Orthorhombic SrCaPI from first principles

The formula and the starting structure were drawn at random, so another structure may well be more stable.

We optimised the atoms and lattice with plane-wave PBEsol in our DFT code, keeping the symmetry. We then ran G0W0@PBEsol (VASP) on the result. For comparison we relaxed it with the machine-learned potential MACE-MPA-0.

Computing times, on virtual CPUs of a shared Intel Xeon (Granite Rapids) server
Method | k-points | One run
PBEsol (our DFT code) | 6×6×4 | 21 s on 1 CPU
rSCAN (GPAW) | 6×6×4 | not given
HSE06 (our DFT code) | 4×4×2 | 3.2 min on 1 CPU
G0W0@PBEsol (VASP) | 3×3×2 | not given
MACE-MPA-0 | n/a | under 1 s on 1 CPU
One run is the wall time to compute the 4-atom cell from scratch, at fixed geometry with those k-points, plus any analysis of its bands, orbitals and charges, which differs between methods.

The G0W0@PBEsol k-mesh misses a band edge, which was reached by a step of 0.42 eV along the PBEsol bands. Spin-orbit coupling is left out of the properties listed below, though the crystal holds I. The formation energy's elemental references include the I2 molecule and orthorhombic P.

data_SrCaPI
_symmetry_space_group_name_H-M 'Pmm2'
_symmetry_Int_Tables_number 25
_cell_length_a 4.674
_cell_length_b 4.772
_cell_length_c 7.401
_cell_angle_alpha 90
_cell_angle_beta 90
_cell_angle_gamma 90
loop_
_atom_site_label
_atom_site_fract_x
_atom_site_fract_y
_atom_site_fract_z
P1 0 0.5 0.6985
Ca1 0.5 0.5 0.8795
Sr1 0 0 0.4893
I1 0.5 0 0.169

Property | Method and value
Band gap (eV) | PBEsol gives 0.68, G0W0@PBEsol gives 1.73
Formation energy (eV/atom) | PBEsol gives −1.155, MACE-MPA-0 gives −1.198
Volume per atom (Å³) | PBEsol gives 41.27, MACE-MPA-0 gives 43.13
Bulk modulus (GPa) | MACE-MPA-0 gives 30
Harmonic-mean electron mass (m_e) | PBEsol gives 0.310
Harmonic-mean hole mass (m_e) | PBEsol gives 0.92

In PBEsol the gap is indirect; the valence edge is mainly P p.

At 0 K, PBEsol finds almost no stiffness against one strain, though PBEsol in the program VASP finds no imaginary vibration at the zone centre.